Relaxed point defects in V5Ga2C3 (R-3m)

Each is one defect in a periodic cell, named by the atoms that it adds and removes. Nearby atoms may have rearranged, and its site needn't be the most stable one. Unless it was free, the lattice is the bulk crystal's, which may come from another functional.

Ge in place of one C atom (C26Ga18GeV45), relaxed in r2SCAN:
90
Lattice="-2.9192 3.3708 15.1814 -7.2979 -4.2135 15.1814 -1.4596 -0.8427 30.3628" pbc="T T T"
V -2.911 -1.681 6.511
V -1.458 0.837 6.512
C -1.458 -0.842 7.611
Ga -2.925 -1.689 10.777
Ga -1.45 0.843 10.781
V -4.376 -2.526 12.885
V -2.923 -0.008 12.856
C -5.835 -3.369 13.932
C -4.376 -0.841 13.93
C -1.465 -0.846 13.931
C -2.935 1.697 13.896
V -1.563 0.904 15.07
V -7.29 -4.209 15.174
V -2.916 -1.684 15.158
V -4.376 0.838 15.173
C -4.376 -2.526 16.401
C -2.927 0.008 16.393
V -5.82 -3.36 17.482
V -4.375 -0.858 17.48
V -2.925 1.692 17.462
V -1.698 -0.981 17.621
Ga -7.288 -4.208 19.585
Ga -4.377 0.836 19.585
Ga -5.763 -1.725 19.654
Ga -2.987 -1.724 19.654
V -5.84 -3.372 21.714
V -7.292 -0.844 21.669
V -4.376 -0.837 21.714
V -1.462 -0.844 21.67
V -2.923 1.69 21.693
C -7.299 -2.523 22.784
C -4.377 -2.527 22.799
C -5.841 0.002 22.785
C -2.912 0.002 22.786
V -7.296 -4.213 23.881
V -5.843 -1.681 23.884
V -2.911 -1.681 23.884
V -4.377 0.846 23.883
Ga -5.843 -3.373 25.964
Ga -7.3 -0.834 25.959
Ga -4.381 -0.838 25.955
Ga -1.448 -0.836 25.953
Ga -2.914 1.693 25.962
V -8.75 -1.672 28.04
V -5.84 -1.672 28.039
V -2.916 -1.683 28.032
V -4.387 0.843 28.038
V -7.294 -4.212 28.071
C -7.295 -2.517 29.114
C -4.357 -2.515 29.076
C -5.836 0.002 29.111
C -2.916 -0.02 29.077
V -5.728 -3.307 30.252
V -7.295 -0.841 30.34
V -2.917 1.565 30.251
V -4.381 -0.838 30.354
C -8.765 -1.678 31.576
C -5.824 -1.677 31.575
C -2.915 -1.683 31.579
C -4.375 0.832 31.575
Ge -7.293 -4.211 31.742
V -4.367 -2.522 32.643
V -2.916 -0.008 32.643
V -5.85 0.011 32.662
V -7.295 -2.245 32.805
Ga -8.787 -3.351 34.778
Ga -5.804 -3.351 34.779
Ga -7.295 -0.757 34.836
Ga -4.383 -0.838 34.766
V -7.296 -2.522 36.85
V -5.832 -0.001 36.895
C -7.296 -4.212 37.942
C -8.754 -1.689 37.965
C -5.838 -1.689 37.966
C -4.373 0.848 37.967
V -8.749 -3.372 39.052
V -5.841 -3.373 39.051
V -7.296 -0.849 39.066
V -4.375 -0.843 39.064
Ga -7.291 -2.535 41.141
Ga -5.835 -0.005 41.136
V -8.742 -3.371 43.222
V -7.287 -0.851 43.22
C -8.747 -1.688 44.295
V -7.295 -2.526 45.522
C -8.755 -3.381 46.757
C -7.283 -0.834 46.756
V -8.511 -1.824 47.986
Ga -10.214 -2.564 49.96
V -10.214 -2.521 54.233
